Relaxed structures: amorphous SiO2/HfO2 with an oxide layer of 75% Y and 25% V

Each slab has the added oxide between SiO2 below and HfO2 above. Learned potentials melted, quenched and relaxed it. DFT then relaxed only its middle, for up to 12 steps.

A slab (Hf24O110Si24V2Y6), relaxed in r2SCAN:
166
Lattice="10.5 0 0 0 10.5 0 0 0 29" pbc="T T F"
O 9.397 2.346 5.029
O 8.346 4.826 5.036
O 0.727 4.237 5.063
Si 9.644 3.925 5.431
O 1.41 1.772 5.499
O 10.32 10.194 5.52
O 6.551 6.678 5.643
O 3.377 3.662 5.707
Si 10.37 1.303 5.815
Si 1.814 3.294 5.909
O 2.364 9.515 6.024
Si 7.235 5.285 6.153
O 4.699 8.564 6.248
O 6.019 4.172 6.298
Si 0.819 9.331 6.475
O 4.219 6.012 6.568
Si 5.361 7.169 6.635
Si 4.443 4.417 6.691
O 0.429 7.787 6.803
O 9.6 4.135 7.018
Si 3.451 9.07 7.152
O 9.992 1.498 7.397
O 1.483 3.366 7.507
O 7.773 5.666 7.662
O 2.749 7.837 7.99
O 0.869 9.965 7.975
Si 0.24 4.218 8.137
O 4.112 3.984 8.215
O 0.948 5.666 8.248
Si 1.226 7.245 8.152
O 5.928 7.349 8.163
O 4.053 10.207 8.155
Si 10.428 0.563 8.65
Si 7.255 6.712 8.826
O 9.062 10.344 9.07
O 6.247 0.933 9.34
O 8.187 7.919 9.413
Si 4.688 0.393 9.47
O 10.021 3.864 9.531
O 0.452 7.65 9.495
O 3.859 1.78 9.63
Si 3.685 3.365 9.658
O 0.739 1.296 9.785
O 6.941 5.853 10.164
Si 8.711 9.243 10.192
O 2.183 3.416 10.363
O 8.27 2.179 10.546
Si 7.114 1.034 10.701
O 4.586 4.162 10.749
O 4.63 10.015 10.78
Si 9.306 3.369 10.884
Si 1.374 2.145 10.996
Si 0.729 8.046 11.027
O 2.189 8.602 11.112
O 7.643 10.046 11.118
O 9.986 9.147 11.207
O 8.65 4.607 11.695
Si 7.415 5.665 11.687
O 0.006 2.697 11.805
O 6.314 1.514 12.011
O 1.97 1.126 12.083
O 0.392 6.973 12.211
Si 4.748 4.423 12.326
O 7.739 7.119 12.39
Y 3.332 9.734 12.403
O 6.223 5.044 12.573
O 3.653 5.427 12.952
O 4.64 3.055 13.172
Si 5.698 1.849 13.435
Y 0.184 0.647 13.512
O 1.332 9.353 13.62
O 3.891 7.993 13.742
Si 7.934 7.796 13.844
O 4.737 0.664 14.049
Hf 0.473 7.716 14.048
O 9.145 8.9 13.993
Si 3.509 6.479 14.161
O 6.839 2.222 14.503
O 1.683 1.824 14.671
O 1.962 6.417 14.739
O 8.762 6.548 14.697
O 6.758 8.38 14.743
O 9.653 2.406 14.886
Hf 3.496 1.436 15.536
O 4.5 6.289 15.462
Y 4.769 8.569 15.742
O 3.023 9.909 15.684
O 0.022 0.137 15.838
O 4.125 3.191 15.924
V 0.579 2.388 15.998
Hf 7.98 2.38 16.094
O 7.356 4.462 16.12
O 0.287 7.995 16.149
O 1.138 3.903 16.169
V 8.329 5.88 16.295
Y 8.887 9.258 16.404
O 7.504 0.469 16.563
Y 5.017 4.708 16.93
Y 1.398 6.115 16.965
Hf 1.518 9.712 16.981
O 9.696 5.473 17.074
O 7.638 7.248 17.113
O 1.991 1.431 17.189
O 4.598 0.834 17.286
O 2.576 7.97 17.327
O 9.775 2.377 17.398
O 6.838 2.503 17.951
O 3.375 5.729 17.998
O 5.281 8.681 18.062
Hf 6.289 0.472 18.256
O 10.354 9.47 18.349
O 6.49 5.414 18.633
O 7.597 9.449 18.817
Hf 3.279 1.413 18.896
O 2.738 9.949 18.922
O 4.262 3.462 18.991
O 1.193 4.213 18.997
Hf 6.749 7.466 19.057
Hf 3.402 8.051 19.141
Hf 10.259 2.784 19.324
Hf 6.823 3.715 19.518
O 8.691 3.963 19.642
Hf 2.904 4.813 19.655
O 5.153 1.13 19.845
O 8.834 1.116 19.905
O 1.496 1.696 19.905
O 1.947 6.767 19.888
O 8.566 7.411 19.936
Hf 9.305 9.477 19.896
O 4.962 6.944 19.978
O 3.306 2.959 21.517
O 6.806 2.961 21.518
O 10.3 2.963 21.519
O 3.306 8.211 21.529
O 6.807 8.213 21.53
O 10.299 8.214 21.531
O 3.308 0.432 21.714
O 6.809 0.433 21.717
O 10.307 0.435 21.717
O 3.308 5.686 21.721
O 6.81 5.686 21.722
O 10.309 5.688 21.725
Hf 1.558 1.548 22
Hf 5.059 1.547 22
Hf 8.557 1.551 22.003
Hf 1.558 6.8 22.014
Hf 5.06 6.799 22.014
Hf 8.558 6.804 22.017
Hf 3.308 4.21 23.103
Hf 6.809 4.21 23.105
Hf 10.308 4.212 23.106
Hf 3.308 9.466 23.109
Hf 6.808 9.465 23.112
Hf 10.307 9.467 23.113
O 1.559 0.113 23.531
O 5.057 0.113 23.532
O 8.558 0.114 23.534
O 1.557 2.918 23.471
O 5.058 2.917 23.472
O 8.556 2.918 23.477
O 1.562 5.358 23.537
O 5.058 5.357 23.536
O 8.56 5.359 23.538
O 1.555 8.171 23.484
O 5.057 8.17 23.486
O 8.555 8.171 23.492

A slab (Hf24O110Si24V2Y6), relaxed in r2SCAN:
166
Lattice="10.5 0 0 0 10.5 0 0 0 30" pbc="T T F"
O 9.19 0.723 5.492
O 6.332 1.3 5.472
O 3.861 0.31 5.635
O 1.359 10.039 5.718
O 3.289 8.157 5.899
O 3.444 5.372 6.051
Si 7.74 1.018 6.246
Si 4.929 1.329 6.325
Si 2.856 9.693 6.281
Si 10.483 0.13 6.364
O 4.402 2.863 6.405
Si 3.821 6.833 6.678
O 5.456 6.79 6.695
Si 3.469 4.04 7.001
O 7.414 4.981 6.965
O 7.447 10.14 7.028
O 1.947 3.514 7.051
O 8.003 7.577 7.061
O 0.426 1.409 7.234
O 7.867 2.301 7.233
O 9.841 3.925 7.199
O 9.927 9.384 7.237
Si 6.879 6.454 7.389
Si 0.567 2.962 7.625
Si 8.284 3.799 7.66
Si 8.409 9.022 7.666
O 5.157 0.792 7.859
O 3.045 9.826 7.911
O 3.082 6.84 8.156
O 3.98 4.497 8.506
O 5.314 8.679 8.679
Si 4.472 10.071 8.685
O 6.716 6.516 9.009
O 0.556 2.949 9.243
O 8.104 3.951 9.252
O 8.279 9.181 9.258
Si 3.484 5.81 9.371
Si 5.768 7.55 9.796
O 3.962 10.308 10.164
O 4.543 6.632 10.296
O 2.404 5.316 10.444
Si 7.633 9.486 10.724
O 1.736 1.311 10.776
Si 0.62 2.506 10.766
Si 8.303 3.546 10.812
O 6.774 0.37 10.933
O 6.561 8.283 10.997
O 9.501 2.429 11.108
Si 3.19 0.727 11.224
O 6.905 2.921 11.388
O 4.415 1.793 11.514
O 8.608 4.958 11.556
O 8.897 9.459 11.727
Si 6.039 1.591 11.756
O 1.208 3.503 11.901
Si 1.846 5.026 11.948
O 0.548 5.991 12.066
O 2.796 10.188 12.391
Si 9.585 5.663 12.672
O 9.054 7.167 13.025
Si 9.342 8.757 13.117
O 2.754 5.05 13.246
O 6.104 1.352 13.364
O 0.421 9.141 13.506
Si 1.771 10.151 13.633
O 9.62 4.551 13.855
O 1.333 1.097 14.115
O 8.435 9.383 14.295
O 5.413 3.68 14.614
Si 5.487 2.065 14.737
O 4.756 7.407 14.749
Y 0.703 3.078 14.808
O 2.631 9.319 14.752
O 9.274 2.158 15.053
Y 7.799 3.822 15.05
O 4.1 1.367 15.207
Y 3.797 5.401 15.157
O 7.806 6.066 15.415
O 0.045 6.498 15.444
Hf 8.348 0.423 15.559
Si 3.723 8.354 15.58
O 6.75 1.836 15.738
O 1.971 4.614 16.247
Y 0.707 8.505 16.174
O 2.655 7.341 16.258
Y 6.534 7.669 16.342
V 9.261 6.147 16.415
O 4.731 9.182 16.532
V 3.035 1.023 16.63
O 1.9 2.194 16.678
O 9.816 10.273 16.711
O 9.054 4.354 16.782
O 5.259 5.65 16.896
O 7.277 9.923 16.91
O 8.922 7.73 17.028
O 2.051 10.128 17.116
O 3.969 1.256 18.018
Hf 1.744 4.573 18.186
O 10.405 5.808 18.257
Hf 8.832 9.506 18.411
Hf 5.579 4.655 18.544
O 0.36 8.399 18.468
O 7.103 3.201 18.584
O 0.248 3.259 18.637
O 3.648 3.813 18.607
O 7.389 5.714 18.599
O 6.942 8.232 18.568
Y 5.521 9.93 18.607
Hf 8.915 4.375 18.917
O 3.571 8.843 18.94
Hf 1.748 9.767 19.115
O 7.633 0.341 19.337
O 10.348 0.27 19.369
O 2.112 6.126 19.55
O 5.219 6.071 19.899
Hf 0.151 7.027 20.016
O 2.179 0.917 20.138
Hf 3.712 2.3 20.073
Hf 7.169 7.084 20.145
O 5.236 0.944 20.193
Hf 0.362 1.998 20.197
Hf 6.988 1.964 20.194
Hf 3.689 7.359 20.208
O 9.068 5.769 20.447
O 8.94 8.357 20.35
O 8.937 2.954 20.542
O 5.426 3.422 20.617
O 1.937 3.344 20.655
O 1.779 8.431 20.696
O 5.491 8.452 20.696
O 0.178 2.083 22.277
O 3.674 2.083 22.279
O 7.177 2.083 22.278
O 0.178 7.334 22.281
O 3.675 7.333 22.282
O 7.174 7.335 22.282
O 0.175 4.604 22.47
O 3.676 4.605 22.475
O 7.176 4.605 22.473
O 0.175 9.854 22.473
O 3.679 9.857 22.471
O 7.175 9.855 22.476
Hf 1.925 3.487 22.763
Hf 5.425 3.488 22.763
Hf 8.926 3.487 22.762
Hf 1.927 8.737 22.765
Hf 5.424 8.736 22.768
Hf 8.926 8.737 22.767
Hf 0.176 0.822 23.859
Hf 3.677 0.822 23.86
Hf 7.176 0.82 23.861
Hf 0.176 6.07 23.86
Hf 3.675 6.071 23.863
Hf 7.176 6.071 23.861
O 1.924 2.111 24.235
O 5.427 2.105 24.23
O 8.925 2.107 24.231
O 1.925 7.361 24.238
O 5.423 7.356 24.238
O 8.926 7.358 24.235
O 1.923 4.92 24.289
O 5.427 4.916 24.292
O 8.926 4.917 24.29
O 1.927 10.171 24.288
O 5.425 10.165 24.297
O 8.927 10.167 24.293

A slab (Hf24O110Si24V2Y6), relaxed in r2SCAN:
166
Lattice="10.5 0 0 0 10.5 0 0 0 29" pbc="T T F"
O 3.067 4.83 5.107
O 5.625 4.54 5.226
O 4.667 7.1 5.175
O 2.52 8.545 5.302
O 5.421 1.825 5.487
O 1.335 2.779 5.516
Si 4.436 5.567 5.621
O 0.04 7.7 5.636
O 4.965 9.688 5.619
O 0.708 10.421 5.559
O 9.241 5.176 5.747
Si 4.02 8.399 5.911
O 3.071 0.876 6.008
O 7.597 3.036 5.986
Si 1.106 8.886 6.019
Si 1.522 1.25 6.122
Si 5.995 3.208 6.091
Si 2.011 4.146 6.149
Si 4.64 0.647 6.253
Si 10.241 6.297 6.414
O 1.077 5.396 6.602
Si 8.636 4.002 6.716
O 4.352 5.691 7.241
O 9.753 3.099 7.457
O 2.792 3.655 7.502
O 3.855 8.33 7.541
O 5.402 3.393 7.616
O 1.316 8.785 7.646
O 1.115 1.322 7.667
O 5.012 0.699 7.837
O 9.558 6.74 7.834
O 7.817 4.798 7.873
Si 4.153 4.334 8.1
Si 10.461 2.067 8.475
Si 2.661 8.774 8.563
Si 8.626 5.834 8.802
Si 4.645 0.375 9.344
O 9.648 0.927 9.28
O 3.222 10.077 9.352
O 7.378 6.732 9.466
O 0.686 3.023 9.586
O 2.451 7.543 9.619
O 4.069 4.34 9.702
O 6.001 10.123 9.854
O 9.438 5.293 10.074
O 4.42 1.741 10.157
O 4.875 7.481 10.419
Si 6.402 7.047 10.729
Si 9.895 0.435 10.831
Si 3.988 3.14 10.806
Si 3.326 7.372 11
O 0.415 9.701 11.074
Si 0.927 2.955 11.188
Si 6.882 9.983 11.192
O 8.375 0.087 11.293
O 2.528 2.981 11.475
O 7.052 8.387 11.542
O 0.026 1.687 11.658
Si 9.401 4.986 11.665
O 8.168 3.848 11.815
O 5.163 3.501 11.9
O 6.455 5.979 11.919
O 2.813 8.656 11.868
O 0.311 4.244 11.971
O 3.19 6.115 11.986
O 5.973 0.247 12.273
Si 1.419 9.334 12.372
V 6.692 3.779 12.698
O 9.205 6.166 12.717
O 1.79 0.097 13.264
O 0.565 8.386 13.417
O 6.911 2.251 13.617
Y 7.294 7.263 13.706
Si 6.27 0.72 13.78
O 6.721 4.849 13.982
Y 4.002 5.941 13.975
O 4.15 3.765 14.426
O 5.26 7.641 14.35
O 4.754 0.938 14.464
Y 0.194 6.462 14.487
O 6.892 10.029 14.631
Y 0.9 10.078 15.117
O 0.532 1.707 15.291
O 10.105 4.364 15.259
O 2.325 6.336 15.294
V 4.378 2.454 15.384
O 8.636 6.721 15.445
Y 4.721 9.331 15.609
Y 7.727 4.426 15.948
O 2.632 9.082 15.901
Si 10.444 2.976 16.02
O 5.806 2.609 16.332
O 0.276 8.073 16.309
O 3.037 2.219 16.351
O 6.007 5.691 16.403
O 8.907 2.545 16.558
Hf 2.282 7.351 17.06
Hf 9.311 7.16 17.423
O 0.713 3.2 17.509
O 4.393 8.181 17.472
O 4.244 0.264 17.752
O 8.32 5.349 17.804
O 7.406 7.956 17.836
O 0.628 6.143 17.873
O 7.566 0.325 17.971
O 3.702 5.832 17.965
Hf 5.698 6.728 17.974
O 0.537 0.627 18.052
Hf 5.816 1.541 18.225
Hf 2.328 1.866 18.266
Hf 9.161 1.724 18.404
O 4.32 2.782 18.723
O 7.268 2.808 18.751
O 2.186 8.568 18.902
O 9.539 8.546 19.004
Hf 0.581 4.718 19.336
Hf 4.082 9.469 19.324
Hf 7.551 9.377 19.382
Hf 3.815 4.581 19.495
Hf 0.613 9.707 19.494
O 2.11 3.322 19.568
O 9.55 3.271 19.602
Hf 7.86 4.518 19.556
O 5.869 5.418 19.689
O 5.74 8.366 19.674
O 5.782 0.423 19.928
O 2.429 0.473 19.881
O 9.271 0.386 19.99
O 9.398 5.803 20.033
O 2.232 5.752 20.062
O 0.579 4.53 21.603
O 4.077 4.528 21.604
O 7.576 4.529 21.602
O 0.578 9.78 21.601
O 4.077 9.778 21.602
O 7.578 9.779 21.599
O 0.579 1.807 21.796
O 4.079 1.806 21.796
O 7.578 1.805 21.795
O 0.579 7.056 21.796
O 4.078 7.054 21.799
O 7.579 7.055 21.795
Hf 2.328 0.693 22.086
Hf 5.828 0.693 22.085
Hf 9.329 0.693 22.084
Hf 2.328 5.942 22.088
Hf 5.828 5.942 22.087
Hf 9.329 5.942 22.087
Hf 0.579 3.278 23.185
Hf 4.079 3.277 23.187
Hf 7.578 3.277 23.186
Hf 0.579 8.529 23.186
Hf 4.08 8.528 23.186
Hf 7.579 8.528 23.183
O 2.329 2.131 23.61
O 5.829 2.132 23.61
O 9.328 2.131 23.609
O 2.326 4.573 23.562
O 5.828 4.574 23.561
O 9.328 4.571 23.559
O 2.328 7.381 23.611
O 5.83 7.383 23.609
O 9.329 7.381 23.611
O 2.326 9.823 23.559
O 5.829 9.823 23.559
O 9.327 9.822 23.556

A slab (Hf24O110Si24V2Y6), relaxed in r2SCAN:
166
Lattice="10.5 0 0 0 10.5 0 0 0 29" pbc="T T F"
O 4.816 9.271 5.052
O 5.303 1.534 5.179
O 2.946 6.941 5.276
O 7.318 10.379 5.264
O 1.127 8.597 5.367
O 5.71 4.229 5.48
Si 5.718 0.02 5.626
O 1.994 0.681 5.696
O 0.053 6.23 5.843
O 5.503 6.865 5.76
Si 4.252 7.87 5.768
O 3.381 3.003 6.027
O 7.854 5.862 5.978
Si 1.434 7.113 5.961
O 9.991 10.393 5.97
O 0.699 2.908 6.136
Si 5.011 2.874 6.061
Si 1.025 9.971 6.195
Si 8.499 0.38 6.276
O 8.59 2.023 6.253
Si 6.28 5.552 6.267
Si 2.096 2.129 6.452
Si 9.253 5.872 6.811
Si 9.8 2.844 6.983
O 5.594 0.103 7.249
O 3.852 8.416 7.235
O 9.397 4.352 7.349
O 5.571 2.79 7.605
O 1.685 7.072 7.581
O 1.512 9.627 7.725
O 8.112 10.235 7.719
O 6.005 5.307 7.868
O 2.183 1.842 8.056
O 9.069 6.907 8.074
Si 2.499 8.381 8.117
O 10.091 1.973 8.32
Si 6.66 10.375 8.431
Si 5.738 3.947 8.744
O 6.255 1.132 9.414
O 7.279 3.809 9.361
Si 9.522 7.372 9.535
O 6.474 9.119 9.525
O 2.959 8.312 9.631
O 10.22 8.812 9.705
Si 9.945 1.564 9.852
O 4.735 4.36 9.979
O 8.568 0.766 10.34
O 10.414 6.318 10.415
O 8.174 7.36 10.377
O 0.579 0.611 10.539
O 9.657 3.034 10.527
O 5.666 6.748 10.557
Si 8.191 3.719 10.661
Si 6.725 7.957 10.663
Si 7.047 1.17 10.783
Si 0.288 9.568 11.038
Si 4.7 5.574 11.117
Si 2.946 8.002 11.211
O 3.267 6.357 11.373
O 7.294 2.651 11.53
O 8.427 4.987 11.62
O 1.479 8.635 11.656
Si 9.862 5.746 11.824
O 6.471 0.464 12.076
O 4.019 8.797 12.071
O 0.481 4.61 12.182
O 6.939 8.309 12.263
O 9.693 9.667 12.255
O 5.283 4.887 12.502
O 9.692 6.726 13.122
Y 8.046 1.543 13.393
V 0.772 3.428 13.399
Y 5.446 9.498 13.42
O 10.28 1.976 13.453
O 2.412 3.291 13.501
Hf 8.676 8.599 13.543
Si 5.762 4.519 14.024
O 6.354 2.982 14.267
O 7.533 10.028 14.284
O 6.97 5.5 14.565
O 0.387 4.367 14.786
O 5.429 7.773 15.048
O 4.997 0.53 15.066
O 4.586 4.872 15.081
O 10.005 9.008 15.079
Y 0.078 0.684 15.431
Y 10.12 6.352 15.375
Y 2.59 4.408 15.544
O 8.104 7.463 15.503
O 8.377 1.588 15.557
O 1.771 6.662 15.703
O 1.699 2.173 15.782
V 6.491 6.771 15.799
O 2.027 9.903 15.765
Hf 3.269 0.994 15.95
Hf 6.471 1.746 16.029
O 4.286 2.693 16.62
Hf 1.723 8.224 16.874
Y 8.589 9.091 17.162
O 10.267 7.554 17.262
O 6.312 5.692 17.402
O 10.155 0.191 17.512
O 6.587 8.12 17.507
O 6.621 0.325 17.61
O 6.764 2.963 17.578
O 3.646 7.964 17.571
O 3.597 0.231 17.748
O 3.028 4.892 17.836
O 0.31 4.972 17.763
Hf 5.118 4.06 17.933
Hf 5.114 9.319 18.191
Si 1.586 4.345 18.524
O 1.696 2.76 18.825
O 1.581 7.636 18.972
Hf 10.179 6.588 19.141
O 8.59 7.86 19.087
O 8.771 2.525 19.185
Hf 6.893 6.721 19.21
Hf 10.18 1.161 19.255
Hf 7.019 1.611 19.261
Hf 3.416 6.757 19.286
Hf 3.29 1.394 19.371
O 4.962 2.646 19.365
O 5.033 5.343 19.649
O 5.112 7.899 19.637
O 8.499 0.098 19.74
O 8.498 5.459 19.721
O 5.036 0.098 19.792
O 1.589 0.305 19.787
O 1.627 5.282 19.845
O 3.312 1.311 21.393
O 6.808 1.308 21.394
O 10.312 1.307 21.399
O 3.314 6.561 21.401
O 6.81 6.557 21.404
O 10.309 6.557 21.403
O 3.307 4.034 21.595
O 6.808 4.033 21.595
O 10.313 4.03 21.594
O 3.308 9.285 21.598
O 6.811 9.28 21.593
O 10.309 9.281 21.59
Hf 1.56 5.146 21.888
Hf 5.058 5.147 21.888
Hf 8.562 5.147 21.886
Hf 1.558 10.397 21.88
Hf 5.061 10.395 21.881
Hf 8.559 10.396 21.88
Hf 3.309 2.558 22.98
Hf 6.808 2.56 22.978
Hf 10.31 2.561 22.981
Hf 3.309 7.811 22.985
Hf 6.811 7.809 22.985
Hf 10.31 7.813 22.982
O 1.567 1.265 23.353
O 5.061 1.265 23.352
O 8.553 1.268 23.35
O 1.558 3.705 23.413
O 5.055 3.705 23.409
O 8.561 3.707 23.406
O 1.566 6.518 23.357
O 5.06 6.514 23.363
O 8.561 6.517 23.359
O 1.555 8.958 23.407
O 5.061 8.955 23.406
O 8.56 8.958 23.406

A slab (Hf24O110Si24V2Y6), relaxed in r2SCAN:
166
Lattice="10.5 0 0 0 10.5 0 0 0 29" pbc="T T F"
O 3.835 1.949 5.084
O 5.42 7.312 5.083
O 7.179 9.641 5.245
O 4.566 9.791 5.166
O 4.214 4.76 5.331
O 2.009 0.063 5.518
O 2.869 7.014 5.622
O 0.617 8.298 5.575
Si 5.799 8.831 5.649
O 9.753 10.49 5.576
Si 3.579 0.453 5.727
O 0.619 5.64 5.71
Si 4.319 6.324 5.827
O 7.817 1.751 5.934
Si 3.627 3.347 5.93
Si 8.202 0.136 6.056
O 2.006 3.444 6.108
Si 0.658 9.84 6.072
O 9.778 3.491 6.218
Si 1.352 7.005 6.171
Si 0.667 4.243 6.54
Si 8.435 2.931 6.918
O 5.976 8.555 7.242
O 3.978 0.544 7.305
O 4.425 3.103 7.326
O 7.401 4.099 7.441
O 4.625 6.351 7.429
O 0.725 9.852 7.681
O 8.092 10.269 7.651
O 1.272 7.04 7.804
O 0.771 4.534 8.139
Si 4.677 1.736 8.164
O 8.822 2.155 8.285
Si 5.634 7.336 8.255
O 6.238 1.427 8.488
Si 7.788 0.97 8.699
O 6.863 6.361 8.705
Si 6.731 4.447 8.897
Si 0.611 6.004 8.855
O 9.554 6.499 8.89
Si 1.332 9.667 9.181
O 2.649 8.73 9.301
O 5.391 4.088 9.505
O 3.868 1.886 9.575
O 5.178 8.037 9.585
Si 8.236 6.213 9.728
O 1.775 0.564 9.836
O 8.02 4.629 9.919
O 7.9 0.479 10.203
O 0.161 9.153 10.214
O 1.176 6.072 10.35
Si 3.831 8.407 10.39
Si 2.706 1.605 10.647
O 8.018 7.083 11.03
O 1.41 2.547 11.213
O 3.486 7.028 11.16
O 4.148 9.641 11.332
Si 7.921 1.209 11.636
O 9.301 2.037 11.652
Si 2.018 6.591 11.672
Si 0.294 9.144 11.846
O 6.702 2.297 11.888
O 3.434 1.657 12.122
Si 0.293 1.835 12.204
O 1.403 8.028 12.216
O 0.537 0.203 12.372
Si 8.616 7.117 12.545
O 9.446 8.56 12.557
O 7.486 0.065 12.664
Y 5.176 0.378 12.652
O 2.15 5.425 12.745
O 9.5 5.816 12.891
Si 6.771 2.99 13.42
Y 2.6 3.478 13.351
O 7.111 4.574 13.447
O 0.399 2.826 13.526
O 7.495 7.409 13.656
O 5.402 2.353 14.044
Hf 9.162 4.192 14.05
O 8.123 2.446 14.142
O 5.649 9.618 14.383
Y 8.078 9.453 14.502
O 10.138 9.777 14.998
O 3.224 3.55 15.376
Y 6.726 6.237 15.42
O 2.091 8.436 15.42
O 8.729 4.928 15.77
V 1.008 9.583 15.94
Hf 4.87 2.748 16.028
O 6.083 4.245 16.055
V 5.444 9.706 16.086
O 7.128 0.169 16.166
O 1.752 0.598 16.239
O 4.425 0.55 16.344
O 7.713 8.028 16.263
O 4.829 8.117 16.322
Y 2.849 7.53 17.424
O 0.648 8.956 17.548
Y 7.732 4.06 17.726
O 4.043 5.621 17.679
O 6.247 2.341 17.773
O 3.776 2.596 17.846
O 1.362 5.852 17.872
O 6.783 6.113 17.91
O 1.276 2.684 17.982
Hf 7.457 0.706 18.104
Hf 2.54 0.931 18.089
O 6.071 9.508 18.066
O 8.928 2.051 18.243
Hf 7.608 7.963 18.25
Hf 2.638 4.292 18.283
O 3.142 9.531 18.264
O 8.689 9.77 18.788
O 9.423 4.428 19.123
O 9.33 7.396 19.096
Hf 10.433 2.663 19.397
Hf 5.245 5.913 19.374
Hf 0.015 9.241 19.418
Hf 5.144 2.516 19.531
Hf 0.164 5.976 19.463
O 4 7.521 19.474
O 0.967 0.643 19.636
Hf 4.724 9.389 19.574
O 3.908 0.86 19.72
O 3.972 4.241 19.808
O 6.531 4.157 19.845
O 6.539 0.858 19.945
O 1.334 4.239 19.983
O 1.24 7.725 19.983
O 6.473 7.734 19.963
O 0.092 2.462 21.588
O 5.338 2.478 21.586
O 0.096 5.965 21.589
O 5.341 5.968 21.587
O 0.089 9.471 21.582
O 5.34 9.466 21.579
O 2.617 2.472 21.786
O 7.866 2.472 21.781
O 2.619 5.97 21.782
O 7.871 5.966 21.776
O 2.617 9.471 21.774
O 7.863 9.467 21.786
Hf 1.501 0.72 22.068
Hf 6.754 0.72 22.068
Hf 1.504 4.221 22.074
Hf 6.75 4.221 22.071
Hf 1.504 7.721 22.066
Hf 6.753 7.715 22.068
Hf 4.088 2.472 23.172
Hf 9.338 2.467 23.17
Hf 4.089 5.971 23.172
Hf 9.337 5.966 23.169
Hf 4.087 9.47 23.163
Hf 9.34 9.467 23.167
O 0.131 0.715 23.542
O 5.38 0.722 23.535
O 0.13 4.216 23.544
O 5.381 4.223 23.546
O 0.131 7.722 23.536
O 5.381 7.721 23.539
O 2.94 0.719 23.593
O 8.191 0.721 23.595
O 2.94 4.223 23.603
O 8.19 4.221 23.598
O 2.94 7.724 23.593
O 8.191 7.713 23.595
